Relaxed structures: F-43m ZnTe(110) on Ia-3d Gd3Ga5O12(110)

4 cells of ZnTe(110) on 1 of Gd3Ga5O12(110), with [1-1-1] along [1-1-1]; the film is strained by +1.2% and +1.2% in the plane and −0.7% along its normal. The learned potential PET-MAD placed the film on the substrate, for up to three pairs of terminations. DFT then relaxed up to 6 Å on each side of the interface, with the rest of the substrate held and the rest of the film rigid, and the same atoms of each slab alone.

The interface (50 Ga, 30 Gd, 120 O, 36 Te and 36 Zn atoms), relaxed in r2SCAN+rVV10:
272
Lattice="10.6699 0 0 -3.5566 10.0597 0 0 0 56" pbc="T T F"
O 2.558 2.527 7.602
Ga 4.101 2.231 8.305
Gd 6.317 5.036 8.298
O 5.384 1.04 8.403
O -0.431 5.063 8.599
O 2.324 5.173 8.672
O 9.82 1.316 8.865
Gd 0.987 3.292 8.89
O 2.633 8.533 8.95
Gd 0.984 6.769 9.133
Ga 8.159 1.786 9.214
O 7.632 3.525 9.221
O 4.854 3.746 9.23
O 4.887 6.441 9.266
Ga 4.285 8.15 9.276
O 7.589 6.216 9.36
O 0.237 8.874 9.837
O 1.493 1.213 9.953
Ga -1.655 5.09 10.041
Ga 1.756 10.021 9.962
Ga 3.515 4.997 10.089
Ga -0.006 0.18 10.228
O 5.544 8.968 10.265
O 7.108 1.03 10.467
O -0.556 3.704 10.927
O 2.283 3.663 10.861
O -0.488 6.433 10.914
O 2.34 6.364 10.988
O 4.425 1.456 11.126
Ga -0.853 8.244 11.134
O -2.669 8.691 11.126
Ga 2.607 1.884 11.208
Gd 6.222 3.088 11.209
Gd 6.348 6.922 11.165
O 4.835 4.967 11.59
O 7.639 5.021 11.642
O 2.268 9.328 11.876
O 10.116 0.771 11.96
Ga 9.744 2.553 12.297
Gd 0.887 5.028 12.272
Ga 2.666 7.582 12.312
Gd 7.974 0 12.366
O 4.483 7.755 12.648
O 7.961 2.329 12.698
O 2.253 1.328 12.935
O -0.488 8.732 12.904
Gd 4.437 0.616 13.326
Ga 4.441 4.418 13.323
Ga 8.013 5.634 13.337
O 5.445 2.856 13.366
O 7.011 7.202 13.36
Gd -2.647 9.424 13.376
O 0.122 3.26 13.623
O 1.656 6.8 13.623
O 2.649 4.153 13.716
O -0.871 5.906 13.716
O 6.644 0.593 14.208
O 5.804 9.467 14.208
Ga 1.778 2.515 14.443
Ga 7.113 2.515 14.443
Ga 0 7.545 14.443
Ga 5.335 7.545 14.443
O 7.582 4.437 14.678
O 4.866 5.622 14.678
O 0.908 0.876 15.17
O 0.871 9.183 15.17
O 3.435 1.77 15.263
O -1.656 8.29 15.263
Ga 9.781 0.629 15.532
O 8.769 2.177 15.499
Gd -0.889 4.401 15.532
Gd 2.668 5.659 15.532
O 3.679 7.883 15.499
Ga 2.667 9.431 15.532
O 1.309 3.68 15.99
O 0.469 6.38 15.99
O 6.243 2.705 16.226
O 6.206 7.355 16.226
Gd 2.667 0 16.621
Ga 4.446 2.515 16.621
Gd 6.224 5.03 16.621
Ga -2.667 7.545 16.621
O 4.026 4.272 17.017
O 8.423 5.787 17.017
O 9.415 0.054 17.252
O 3.033 10.006 17.252
Gd 8.002 1.886 17.71
Ga 0.889 3.144 17.71
O -0.908 3.581 17.744
O 2.686 6.479 17.744
Ga 0.889 6.916 17.71
Gd 4.446 8.174 17.71
O 4.08 1.313 17.979
O -2.302 8.747 17.979
O 1.255 1.367 18.072
O 0.524 8.693 18.072
O 7.236 3.947 18.564
O 5.213 6.113 18.564
Ga 0 0 18.799
Ga 5.335 0 18.799
Ga -1.778 5.03 18.799
Ga 3.557 5.03 18.799
O 1.901 3.947 19.034
O -0.122 6.113 19.034
O 6.59 1.367 19.526
O 5.859 8.693 19.526
O 9.415 1.313 19.619
O 3.033 8.747 19.619
Gd 2.668 1.886 19.888
Ga 6.224 3.144 19.888
O 4.427 3.581 19.855
O 8.021 6.479 19.855
Ga 6.224 6.916 19.888
Gd -0.889 8.174 19.888
O 4.08 0.054 20.346
O -2.302 10.006 20.346
O -1.309 4.272 20.581
O 3.088 5.787 20.581
Gd 8.002 0 20.977
Ga -0.889 2.515 20.977
Gd 0.889 5.03 20.977
Ga 2.668 7.545 20.977
O 0.908 2.705 21.373
O 0.871 7.355 21.373
O 6.644 3.68 21.608
O 5.804 6.38 21.608
Ga 4.446 0.629 22.066
O 3.435 2.177 22.099
Gd 4.446 4.401 22.066
Gd 8.002 5.659 22.066
O -1.656 7.883 22.099
Ga -2.667 9.431 22.066
O 8.769 1.77 22.335
O 3.679 8.29 22.335
O 6.243 0.876 22.428
O 6.206 9.183 22.428
O 2.247 4.437 22.92
O -0.469 5.622 22.92
Ga 1.778 2.515 23.155
Ga 7.113 2.515 23.155
Ga 0 7.545 23.155
Ga 5.335 7.545 23.155
O 1.309 0.593 23.39
O 0.469 9.467 23.39
O 7.984 4.153 23.882
O 4.464 5.906 23.882
O 5.457 3.26 23.976
O 6.991 6.8 23.976
O 0.114 2.837 24.233
Ga 2.655 5.668 24.244
Gd 2.67 9.408 24.218
Gd 9.781 0.63 24.251
Ga -0.87 4.401 24.252
O 1.665 7.22 24.26
O 7.595 1.358 24.687
O 4.859 8.712 24.723
O 2.625 2.314 24.928
O -0.865 7.769 24.921
Gd 2.648 0.002 25.268
Ga 4.396 2.579 25.302
Gd 6.226 5.033 25.299
Ga -2.639 7.542 25.284
O 4.83 0.803 25.607
O -3.069 9.275 25.786
O -0.484 5.011 25.939
O 2.329 5.048 25.946
Ga 8.022 1.944 26.379
Ga 4.437 8.185 26.444
O 9.772 1.348 26.493
Gd 0.914 3.157 26.521
O 2.649 8.686 26.515
O 7.674 6.352 26.643
Gd 1.033 6.851 26.638
O 4.82 3.742 26.658
O 7.549 3.657 26.749
O 4.881 6.432 26.724
Ga 5.27 0.15 27.301
O 0.147 9.04 27.333
O 1.68 1.01 27.406
Ga -1.737 5.023 27.475
Ga 3.54 4.989 27.533
Ga 0.023 0.007 27.567
O 6.963 1.038 27.619
O 5.428 8.966 27.834
O 2.471 3.498 28.147
O -0.667 3.583 28.096
O -0.646 6.515 28.153
O 2.477 6.362 28.342
Ga -1.148 8.205 28.279
O 4.636 1.401 28.548
Gd 6.324 6.814 28.453
Ga 2.852 1.803 28.639
Gd 6.138 3.267 28.597
O -2.791 8.665 28.701
O 7.63 5.061 28.946
O 4.772 5.083 29.107
Gd 7.95 0.211 29.383
O 10.1 0.935 29.478
Ga 9.554 2.794 29.646
O 7.781 2.318 29.873
Zn 3.323 6.131 30.044
Zn 8.06 5.396 30.792
Te -0.211 4.65 31.147
Zn 0.232 0.488 31.166
Te 2.63 1.333 31.248
Te 2.629 8.598 31.237
Te 6.114 6.854 31.544
Zn 0.204 9.145 31.772
Te 6.347 2.692 33.098
Te 2.88 5.239 33.227
Zn 7.021 0.163 33.345
Te 9.732 0.231 33.444
Zn 3.802 2.851 33.572
Zn 0.305 5.112 33.638
Te -0.831 7.642 33.558
Zn 7.193 7.858 33.641
Zn 7.095 3.816 35.369
Te 2.747 1.421 35.505
Zn 3.663 6.413 35.451
Te 2.762 8.934 35.527
Zn 0.103 1.5 35.553
Te -0.884 3.921 35.582
Te 6.306 6.379 35.596
Zn 0.132 9.01 35.583
Zn 7.205 0.172 37.653
Te 9.863 0.158 37.653
Zn 3.648 2.687 37.653
Te 6.306 2.673 37.653
Zn 0.091 5.202 37.653
Te 2.749 5.188 37.653
Te -0.807 7.703 37.653
Zn 7.205 7.717 37.653
Zn 0.091 1.429 39.789
Te 2.749 1.415 39.789
Te -0.807 3.93 39.789
Zn 7.205 3.944 39.789
Te 6.306 6.445 39.789
Zn 3.648 6.459 39.789
Zn 0.091 8.974 39.789
Te 2.749 8.96 39.789
Zn 7.205 0.172 41.926
Te 9.863 0.158 41.926
Zn 3.648 2.687 41.926
Te 6.306 2.673 41.926
Zn 0.091 5.202 41.926
Te 2.749 5.188 41.926
Te -0.807 7.703 41.926
Zn 7.205 7.717 41.926
Zn 0.096 1.441 44.034
Zn 7.21 3.956 44.034
Zn 3.653 6.471 44.034
Zn 0.096 8.986 44.034
Te 2.755 1.43 44.072
Te -0.801 3.945 44.072
Te 6.312 6.46 44.072
Te 2.755 8.975 44.072
Te 9.853 0.161 46.17
Te 6.297 2.676 46.17
Te 2.74 5.191 46.17
Te -0.817 7.706 46.17
Zn 7.194 0.172 46.256
Zn 3.637 2.686 46.256
Zn 0.08 5.202 46.256
Zn 7.194 7.716 46.256
Zn 0.356 1.82 47.776
Zn 7.469 4.335 47.776
Zn 3.912 6.85 47.776
Zn 0.356 9.365 47.776
Te 2.833 1.55 48.488
Te -0.723 4.065 48.488
Te 6.39 6.58 48.488
Te 2.833 9.095 48.488

The strained slab of F-43m ZnTe(110) alone (36 Te and 36 Zn atoms), relaxed in r2SCAN+rVV10:
72
Lattice="10.6699 0 0 -3.5566 10.0597 0 0 0 30.72" pbc="T T F"
Te 2.825 1.566 6.661
Te -0.733 4.08 6.662
Te 6.383 6.597 6.662
Te 2.824 9.111 6.664
Zn 0.351 1.838 7.375
Zn 7.462 4.354 7.377
Zn 3.906 6.867 7.374
Zn 0.35 9.384 7.377
Zn 7.189 0.19 8.892
Zn 3.631 2.705 8.892
Zn 0.075 5.219 8.893
Zn 7.19 7.736 8.893
Te 9.848 0.179 8.98
Te 6.291 2.692 8.98
Te 2.734 5.209 8.981
Te -0.822 7.723 8.982
Zn 0.089 1.463 11.115
Te 2.748 1.453 11.077
Te -0.81 3.967 11.078
Zn 7.202 3.977 11.114
Zn 3.646 6.493 11.115
Te 6.305 6.482 11.077
Zn 0.089 9.008 11.115
Te 2.747 8.998 11.076
Zn 7.19 0.196 13.224
Te 9.848 0.182 13.224
Zn 3.634 2.711 13.224
Te 6.292 2.696 13.224
Zn 0.077 5.226 13.224
Te 2.735 5.211 13.224
Te -0.821 7.726 13.224
Zn 7.19 7.74 13.224
Te 2.735 1.439 15.36
Zn 0.077 1.453 15.36
Te -0.821 3.954 15.36
Zn 7.19 3.968 15.36
Zn 3.634 6.483 15.36
Te 6.292 6.469 15.36
Zn 0.077 8.998 15.36
Te 2.735 8.984 15.36
Zn 7.19 0.196 17.497
Te 9.848 0.182 17.497
Zn 3.634 2.711 17.497
Te 6.292 2.696 17.497
Zn 0.077 5.226 17.497
Te 2.735 5.211 17.497
Te -0.821 7.726 17.497
Zn 7.19 7.74 17.497
Zn 0.082 1.465 19.605
Te 2.741 1.453 19.643
Te -0.816 3.968 19.643
Zn 7.195 3.98 19.605
Zn 3.639 6.495 19.605
Te 6.298 6.483 19.643
Zn 0.082 9.01 19.605
Te 2.741 8.998 19.643
Te 9.839 0.185 21.741
Te 6.282 2.7 21.741
Te 2.726 5.215 21.741
Te -0.831 7.73 21.741
Zn 7.179 0.195 21.827
Zn 3.623 2.71 21.827
Zn 0.066 5.225 21.827
Zn 7.179 7.74 21.827
Zn 0.341 1.844 23.347
Zn 7.455 4.359 23.347
Zn 3.898 6.874 23.347
Zn 0.341 9.389 23.347
Te 2.819 1.574 24.059
Te -0.738 4.089 24.059
Te 6.376 6.604 24.059
Te 2.819 9.119 24.059
